Relaxed crystal structures

BaSrDy4O8 (Pmc21), relaxed in r2SCAN:
{"group": "Pmc2_1", "cell": {"a": 3.43, "b": 12.026, "c": 10.237}, "sites": [["Ba", "2a", 0, 0.0999, 0], ["Sr", "2b", 0.5, 0.3987, 0.4942], ["Dy", "2a", 0, 0.143, 0.6706], ["Dy", "2a", 0, 0.3631, 0.1705], ["Dy", "2b", 0.5, 0.1436, 0.3256], ["Dy", "2b", 0.5, 0.3655, 0.8221], ["O", "2a", 0, 0.0335, 0.2654], ["O", "2a", 0, 0.273, 0.3706], ["O", "2a", 0, 0.3305, 0.6712], ["O", "2a", 0, 0.4233, 0.958], ["O", "2b", 0.5, 0.0894, 0.5371], ["O", "2b", 0.5, 0.1788, 0.8163], ["O", "2b", 0.5, 0.2348, 0.1292], ["O", "2b", 0.5, 0.4667, 0.232]]}

BaSb2B2O7 (R32), relaxed in r2SCAN:
{"group": "R32", "cell": {"a": 5.102, "c": 22.035}, "sites": [["Ba", "3a", 0, 0, 0], ["Sb", "6c", 0, 0, 0.209], ["B", "6c", 0, 0, 0.4337], ["O", "3b", 0, 0, 0.5], ["O", "18f", 0.0282, 0.5672, 0.0749]]}

BaSb2B2O7 (Cmcm), relaxed in r2SCAN:
{"group": "Cmcm", "cell": {"a": 5.117, "b": 11.638, "c": 14.019}, "sites": [["Ba", "4c", 0, 0.0364, 0.25], ["Sb", "8f", 0, 0.2524, 0.6165], ["B", "8f", 0, 0.3192, 0.1352], ["O", "4c", 0, 0.6857, 0.25], ["O", "8f", 0, 0.2034, 0.1246], ["O", "16h", 0.2369, 0.3763, 0.1401]]}

BaSb2B2O7 (P21/m), no spin, relaxed in r2SCAN:
{"group": "P2_1/m", "cell": {"a": 6.262, "b": 14.024, "c": 5.121, "beta": 112.17}, "sites": [["Ba", "2e", 0.0842, 0.25, 0.0867], ["Sb", "4f", 0.5061, 0.1163, 0.7816], ["B", "4f", 0.6554, 0.1352, 0.3746], ["O", "2e", 0.3841, 0.25, 0.7466], ["O", "4f", 0.4228, 0.1252, 0.2989], ["O", "4f", 0.7788, 0.1388, 0.6653], ["O", "4f", 0.7572, 0.141, 0.1815]]}

Ba3TeO4Br2 (Amm2), relaxed in r2SCAN:
{"group": "Amm2", "cell": {"a": 5.91, "b": 5.914, "c": 13.923}, "sites": [["Ba", "2a", 0, 0, 0], ["Ba", "2a", 0, 0, 0.3006], ["Ba", "2b", 0.5, 0, 0.506], ["Te", "2b", 0.5, 0, 0.842], ["Br", "2a", 0, 0, 0.6323], ["Br", "2b", 0.5, 0, 0.1431], ["O", "8f", 0.2777, 0.2227, 0.8934]]}
